Relaxed surfaces of Sm2Nb2O7 (Fd-3m)

Miller indices refer to the conventional cell with roughly a = 10.5 Å. A slab's termination, or an adsorbate's site, needn't be the most stable one. Unless it was free, the lattice is the bulk crystal's, which may come from another functional.

A (111) slab (8 Nb, 28 O and 8 Sm atoms, net moment 2.7 μB), relaxed in r2SCAN with the first 19 atoms held:
44
Lattice="7.39 0 0 -3.682 6.4074 0 0 0 26.0344" pbc="T T F"
O 1.86 3.2 10.535
Sm 0.013 2.131 11.289
Sm 3.708 2.131 11.289
Nb -1.828 5.335 11.289
Sm 1.867 5.335 11.289
O 5.555 1.062 12.044
O 1.86 0.758 12.258
O -0.253 4.423 12.267
O 3.978 4.417 12.258
O 0.283 2.278 13.767
O 3.442 2.285 13.776
O 1.873 5.027 13.767
Nb 1.867 1.058 14.308
Sm 5.562 1.058 14.308
Nb 0.026 4.262 14.308
Nb 3.721 4.262 14.308
O -1.822 3.496 14.848
O -3.39 6.239 14.84
O -0.231 6.245 14.848
O -0.326 4.465 7.517
O 1.967 0.723 7.692
O 4.062 4.342 7.692
Sm 1.941 3.153 8.27
Nb -1.709 3.43 8.531
Nb -0.118 6.181 8.531
Nb -3.2 6.129 8.566
O 4.08 1.916 8.778
O -0.197 2.05 8.769
O 1.832 5.557 8.769
O -1.852 3.395 10.483
O -3.525 6.316 10.512
O -0.158 6.322 10.483
O 1.857 1.487 16.222
O 0.377 4.058 16.246
O 3.344 4.057 16.222
O 5.562 1.058 16.557
Sm -1.817 3.224 17.253
Sm -3.64 6.383 17.256
Sm 0.008 6.376 17.253
Nb 1.863 3.199 17.589
O -1.821 5.33 17.958
O 0.314 2.294 18.232
O 3.417 2.299 18.219
O 1.875 4.992 18.232

A (331) slab (20 Nb, 70 O and 20 Sm atoms, net moment 0.5 μB), relaxed in r2SCAN with the first 46 atoms held:
110
Lattice="7.39 0 0 3.682 16.1329 0 0 0 29.2476" pbc="T T F"
O 3.412 12.794 12.266
O 7.643 12.797 12.277
O 1.835 2.482 12.526
O 5.53 2.12 12.611
Sm 3.682 0.846 12.91
Sm 7.377 0.846 12.91
O 7.098 7.576 12.944
Nb 5.523 8.913 12.91
Sm 9.218 8.913 12.91
O 3.948 10.249 12.877
O 7.107 10.247 12.866
O 3.939 7.579 12.955
O 5.517 15.705 13.21
O 9.212 15.344 13.295
O 3.403 5.029 13.544
O 7.634 5.031 13.554
O 5.517 12.796 13.895
Nb 1.828 3.817 14.109
Sm 5.523 3.817 14.109
Nb 3.669 11.884 14.109
Nb 7.364 11.884 14.109
O 9.212 10.971 14.324
O 3.412 2.603 14.664
O 7.643 2.606 14.675
O 5.517 8.423 14.924
O 9.212 8.062 15.009
O 3.948 0.058 15.274
O 7.107 0.056 15.264
Sm 3.669 6.788 15.308
Sm 7.364 6.788 15.308
O 3.39 13.518 15.342
Sm 5.51 14.855 15.308
Nb 9.205 14.855 15.308
O 7.621 13.521 15.353
O 5.517 5.514 15.608
O 1.822 5.153 15.693
O 7.085 10.97 15.942
O 3.926 10.973 15.952
O 5.517 2.605 16.293
Nb 3.669 1.693 16.507
Nb 7.364 1.693 16.507
Nb 5.51 9.759 16.507
Sm 9.205 9.759 16.507
O 1.822 0.78 16.722
O 3.935 8.548 17.073
O 7.095 8.545 17.062
O 5.525 6.86 7.839
O 1.83 6.416 7.924
Sm 3.666 5.216 8.438
Sm 7.381 5.218 8.435
O 5.524 3.953 8.52
O 1.832 3.552 8.602
O 3.944 9.31 8.772
O 7.106 9.312 8.778
Nb 5.525 8.3 9.056
Sm 9.218 8.128 9.314
O 4.051 6.94 10.016
O 7.001 6.938 10.014
O 9.216 12.665 10.144
O 5.527 12.283 10.236
Nb 1.834 2.824 10.357
O 3.413 1.806 10.498
O 7.646 1.802 10.497
Sm 5.533 2.915 10.476
O 3.274 4.448 10.633
O 7.765 4.439 10.628
Sm 3.686 11.108 10.584
Sm 7.369 11.11 10.585
O 9.223 9.77 10.853
O 5.518 9.263 10.959
O 7.678 15.141 11.142
O 10.752 15.143 11.147
Nb 9.215 14.106 11.421
O 1.83 6.768 11.551
Nb 3.771 6.016 11.716
Nb 7.285 6.009 11.715
Sm 5.519 13.961 11.702
O 5.523 4.975 11.937
O 9.203 14.016 17.26
Nb 1.809 4.577 17.528
O 5.505 14.013 17.452
O 3.409 5.992 17.631
O 7.612 5.996 17.615
Sm 3.661 12.621 17.64
Sm 7.351 12.622 17.641
O 3.341 3.356 17.698
O 7.681 3.36 17.731
Sm 5.513 4.678 17.701
O 5.513 10.963 18.143
O 9.2 11.256 18.228
O 3.918 0.722 18.316
O 7.112 0.734 18.319
Nb 9.203 15.732 18.256
Nb 3.855 7.709 18.876
Nb 7.168 7.714 18.871
O 9.205 8.329 18.869
Sm 5.506 15.672 18.887
O 5.514 6.563 19.138
O 7.706 14.593 19.382
O 10.694 14.6 19.386
Nb 5.512 9.845 19.957
Sm 9.201 10.275 20.258
O 3.997 11.243 20.535
O 7.019 11.241 20.546
O 4.015 8.631 20.556
O 7.009 8.632 20.555
Nb 3.694 13.164 20.65
Nb 7.32 13.164 20.653
O 5.506 13.924 20.857
O 9.202 12.716 21.028
